Relaxed crystal structures

LuNiSb (F-43m), relaxed in r2SCAN:
{"group": "F-43m", "cell": {"a": 6.225}, "sites": [["Lu", "4a", 0, 0, 0], ["Ni", "4c", 0.25, 0.25, 0.25], ["Sb", "4b", 0.5, 0.5, 0.5]]}

LuPtAs (F-43m), relaxed in r2SCAN:
{"group": "F-43m", "cell": {"a": 6.294}, "sites": [["Lu", "4a", 0, 0, 0], ["Pt", "4c", 0.25, 0.25, 0.25], ["As", "4b", 0.5, 0.5, 0.5]]}

ScPdAs (F-43m), relaxed in r2SCAN:
{"group": "F-43m", "cell": {"a": 6.095}, "sites": [["Sc", "4a", 0, 0, 0], ["Pd", "4c", 0.25, 0.25, 0.25], ["As", "4b", 0.5, 0.5, 0.5]]}

LuPdAs (F-43m), relaxed in r2SCAN:
{"group": "F-43m", "cell": {"a": 6.256}, "sites": [["Lu", "4a", 0, 0, 0], ["Pd", "4c", 0.25, 0.25, 0.25], ["As", "4b", 0.5, 0.5, 0.5]]}

GdNiAs (F-43m), relaxed in r2SCAN:
{"group": "F-43m", "cell": {"a": 6.112}, "sites": [["Gd", "4a", 0, 0, 0], ["Ni", "4c", 0.25, 0.25, 0.25], ["As", "4b", 0.5, 0.5, 0.5]]}

YbNiSb (F-43m), relaxed in r2SCAN:
{"group": "F-43m", "cell": {"a": 6.316}, "sites": [["Yb", "4a", 0, 0, 0], ["Ni", "4c", 0.25, 0.25, 0.25], ["Sb", "4b", 0.5, 0.5, 0.5]]}

LaNiAs (P213), relaxed in r2SCAN:
{"group": "P2_13", "cell": {"a": 6.317}, "sites": [["La", "4a", 0.1017, 0.1017, 0.1017], ["Ni", "4a", 0.404, 0.404, 0.404], ["As", "4a", 0.8209, 0.8209, 0.8209]]}

YNiSb (F-43m), relaxed in r2SCAN:
{"group": "F-43m", "cell": {"a": 6.33}, "sites": [["Y", "4a", 0, 0, 0], ["Ni", "4c", 0.25, 0.25, 0.25], ["Sb", "4b", 0.5, 0.5, 0.5]]}
